Relaxed structures: Pmc21 AlInN2(010) [wurtzite (10-10)] on P21/c TaON(100)

3 cells of AlInN2(010) on 2 of TaON(100), with [001] along [001]; the film is strained by +2.0% and −3.6% in the plane and +0.7% along its normal. The learned potential PET-MAD placed the film on the substrate, for up to three pairs of terminations. DFT then relaxed up to 6 Å on each side of the interface, with the rest of the substrate held and the rest of the film rigid, and the same atoms of each slab alone.

The interface (24 Al, 24 In, 80 N, 32 O and 32 Ta atoms), relaxed in r2SCAN+rVV10:
192
Lattice="0 5.1739 0 -10.0627 0 0 0 0 56" pbc="T T F"
O -8.894 0.209 7.2
O -3.862 0.209 7.2
O -8.714 2.797 7.199
O -3.683 2.797 7.199
Ta -7.905 1.401 8.341
Ta -2.874 1.401 8.341
Ta -9.705 3.987 8.345
Ta -4.674 3.987 8.345
N -6.296 0.172 8.932
N -1.264 0.172 8.932
N -6.283 2.757 8.935
N -1.252 2.757 8.935
N -8.768 0.059 9.686
N -3.737 0.059 9.686
N -8.843 2.645 9.687
N -3.812 2.645 9.687
Ta -5.309 1.399 10.301
Ta -0.277 1.399 10.301
Ta -7.27 3.986 10.299
Ta -2.238 3.986 10.299
O -6.667 2.288 11.427
O -1.636 2.288 11.427
O -5.911 4.875 11.426
O -0.88 4.875 11.426
O -9.205 1.373 12.08
O -4.174 1.373 12.08
O -8.403 3.96 12.079
O -3.372 3.96 12.079
Ta -7.772 2.242 13.184
Ta -2.74 2.242 13.184
Ta -9.838 4.829 13.184
Ta -4.807 4.829 13.184
N -6.321 0.995 13.915
N -1.29 0.995 13.915
N -6.257 3.582 13.915
N -1.226 3.582 13.915
N -8.773 0.886 14.474
N -3.742 0.886 14.474
N -8.837 3.473 14.474
N -3.805 3.473 14.474
Ta -5.256 2.226 15.206
Ta -0.225 2.226 15.206
Ta -7.322 4.813 15.206
Ta -2.291 4.813 15.206
O -5.895 0.496 16.33
O -0.864 0.496 16.33
O -6.683 3.083 16.33
O -1.652 3.083 16.33
O -9.199 2.208 16.948
O -4.168 2.208 16.948
O -8.411 4.795 16.948
O -3.379 4.795 16.948
Ta -9.838 0.478 18.072
Ta -4.807 0.478 18.072
Ta -7.772 3.065 18.072
Ta -2.74 3.065 18.072
N -6.321 1.818 18.803
N -1.29 1.818 18.803
N -6.257 4.405 18.803
N -1.226 4.405 18.803
N -8.773 1.709 19.362
N -3.742 1.709 19.362
N -8.837 4.296 19.362
N -3.805 4.296 19.362
Ta -7.322 0.463 20.093
Ta -2.291 0.463 20.093
Ta -5.256 3.049 20.093
Ta -0.225 3.049 20.093
O -5.874 1.307 21.189
O -0.861 1.336 21.229
O -6.708 3.9 21.195
O -1.649 3.906 21.21
O -3.354 0.434 21.832
O -4.124 3.014 21.832
O -8.424 0.451 21.889
O -9.203 3.037 21.86
Ta -4.764 1.289 22.907
Ta -9.818 1.33 23.008
Ta -7.84 3.907 22.985
Ta -2.712 3.874 22.974
N -6.246 0.023 23.541
N -6.305 2.645 23.522
N -1.155 0.029 23.618
N -1.25 2.672 23.691
N -3.788 5.126 24.24
N -3.765 2.531 24.304
N -8.762 2.574 24.346
N -8.792 5.144 24.452
Ta -7.179 1.343 24.81
Ta -2.216 1.258 24.806
Ta -5.324 3.874 24.893
Ta -0.257 3.886 25.286
O -6.162 0.07 26.008
O -6.25 2.545 26.029
O -1.759 4.914 26
O -0.947 2.082 26.072
N -9.949 3.963 27.454
In -0.118 0.899 27.74
N -3.529 3.818 27.859
In -3.453 0.708 28.017
In -6.745 0.787 28.038
N -6.771 3.917 28.267
Al -1.82 3.425 28.568
Al -8.453 3.463 28.667
N -8.535 1.604 28.831
Al -5.115 3.418 28.81
N -1.742 1.597 28.868
N -5.065 1.575 28.985
N -1.734 4.181 30.315
N -8.564 4.172 30.438
Al -8.513 0.85 30.584
Al -1.734 0.853 30.594
N -5.066 4.162 30.564
Al -5.099 0.834 30.692
N -6.825 1.307 31.437
N -3.39 1.303 31.466
N -0.098 1.318 31.456
In -6.834 3.491 31.498
In -3.368 3.468 31.538
In -0.127 3.475 31.538
In -6.794 0.88 33.575
In -3.44 0.88 33.575
In -0.086 0.88 33.575
N -6.794 3.89 33.668
N -3.44 3.89 33.668
N -0.086 3.89 33.668
Al -8.472 3.436 34.526
Al -5.117 3.436 34.526
Al -1.763 3.436 34.526
N -8.472 1.583 34.67
N -5.117 1.583 34.67
N -1.763 1.583 34.67
N -8.472 4.169 36.242
N -5.117 4.169 36.242
N -1.763 4.169 36.242
Al -8.472 0.848 36.386
Al -5.117 0.848 36.386
Al -1.763 0.848 36.386
N -6.794 1.302 37.244
N -3.44 1.302 37.244
N -0.086 1.302 37.244
In -6.794 3.466 37.337
In -3.44 3.466 37.337
In -0.086 3.466 37.337
In -6.794 0.88 39.374
In -3.44 0.88 39.374
In -0.086 0.88 39.374
N -6.794 3.89 39.467
N -3.44 3.89 39.467
N -0.086 3.89 39.467
Al -8.472 3.436 40.325
Al -5.117 3.436 40.325
Al -1.763 3.436 40.325
N -8.472 1.583 40.469
N -5.117 1.583 40.469
N -1.763 1.583 40.469
N -8.472 4.169 42.042
N -5.117 4.169 42.042
N -1.763 4.169 42.042
Al -8.472 0.848 42.185
Al -5.117 0.848 42.185
Al -1.763 0.848 42.185
N -6.794 1.302 43.043
N -3.44 1.302 43.043
N -0.086 1.302 43.043
In -6.794 3.466 43.136
In -3.44 3.466 43.136
In -0.086 3.466 43.136
In -6.796 0.889 45.171
In -3.441 0.889 45.171
In -0.087 0.889 45.171
N -6.794 3.897 45.253
N -3.44 3.897 45.253
N -0.086 3.897 45.253
Al -8.471 3.424 46.066
Al -5.117 3.424 46.066
Al -1.763 3.424 46.066
N -8.473 1.575 46.26
N -5.118 1.575 46.26
N -1.764 1.575 46.26
N -8.474 4.172 47.812
N -5.12 4.172 47.812
N -1.766 4.172 47.812
Al -8.471 0.855 48.036
Al -5.117 0.855 48.036
Al -1.762 0.855 48.036
In -6.797 3.324 48.726
In -3.443 3.324 48.726
In -0.089 3.324 48.726
N -6.794 1.273 48.823
N -3.44 1.273 48.823
N -0.085 1.273 48.823

The strained slab of Pmc21 AlInN2(010) [wurtzite (10-10)] alone (24 Al, 24 In and 48 N atoms), relaxed in r2SCAN+rVV10:
96
Lattice="0 5.1739 0 -10.0627 0 0 0 0 34.56" pbc="T T F"
N -6.744 3.876 6.814
N -3.39 3.877 6.814
N -0.035 3.877 6.814
In -6.744 0.758 6.89
In -3.39 0.758 6.89
In -0.036 0.758 6.89
Al -8.421 3.458 7.585
Al -5.067 3.458 7.585
Al -1.712 3.458 7.585
N -8.421 1.604 7.815
N -5.067 1.604 7.815
N -1.713 1.604 7.815
N -8.421 4.18 9.368
N -5.067 4.18 9.368
N -1.713 4.18 9.368
Al -8.421 0.854 9.555
Al -5.067 0.854 9.555
Al -1.712 0.854 9.554
N -6.744 1.323 10.377
N -3.39 1.323 10.377
N -0.035 1.323 10.377
In -6.744 3.492 10.451
In -3.39 3.492 10.451
In -0.035 3.492 10.451
In -6.743 0.894 12.5
In -3.389 0.894 12.5
In -0.035 0.894 12.5
N -6.743 3.904 12.593
N -3.389 3.904 12.593
N -0.035 3.904 12.593
Al -8.42 3.45 13.451
Al -5.066 3.45 13.451
Al -1.712 3.45 13.451
N -8.42 1.597 13.595
N -5.066 1.597 13.595
N -1.712 1.597 13.595
N -8.42 4.183 15.168
N -5.066 4.183 15.168
N -1.712 4.183 15.168
Al -8.42 0.862 15.311
Al -5.066 0.862 15.311
Al -1.712 0.862 15.311
N -6.743 1.316 16.169
N -3.389 1.316 16.169
N -0.035 1.316 16.169
In -6.743 3.48 16.262
In -3.389 3.48 16.262
In -0.035 3.48 16.262
In -6.743 0.894 18.299
In -3.389 0.894 18.299
In -0.035 0.894 18.299
N -6.743 3.904 18.392
N -3.389 3.904 18.392
N -0.035 3.904 18.392
Al -8.42 3.45 19.25
Al -5.066 3.45 19.25
Al -1.712 3.45 19.25
N -8.42 1.597 19.394
N -5.066 1.597 19.394
N -1.712 1.597 19.394
N -8.42 4.183 20.967
N -5.066 4.183 20.967
N -1.712 4.183 20.967
Al -8.42 0.862 21.11
Al -5.066 0.862 21.11
Al -1.712 0.862 21.11
N -6.743 1.316 21.968
N -3.389 1.316 21.968
N -0.035 1.316 21.968
In -6.743 3.48 22.061
In -3.389 3.48 22.061
In -0.035 3.48 22.061
In -6.745 0.903 24.096
In -3.39 0.903 24.096
In -0.036 0.903 24.096
N -6.743 3.911 24.178
N -3.389 3.911 24.178
N -0.035 3.911 24.178
Al -8.42 3.438 24.991
Al -5.066 3.438 24.991
Al -1.712 3.438 24.991
N -8.421 1.589 25.185
N -5.067 1.589 25.185
N -1.713 1.589 25.185
N -8.423 4.186 26.738
N -5.069 4.186 26.738
N -1.715 4.186 26.738
Al -8.42 0.869 26.961
Al -5.065 0.869 26.961
Al -1.711 0.869 26.961
N -6.743 1.287 27.748
N -3.389 1.287 27.748
N -0.034 1.287 27.748
In -6.746 3.338 27.651
In -3.392 3.338 27.651
In -0.038 3.338 27.651
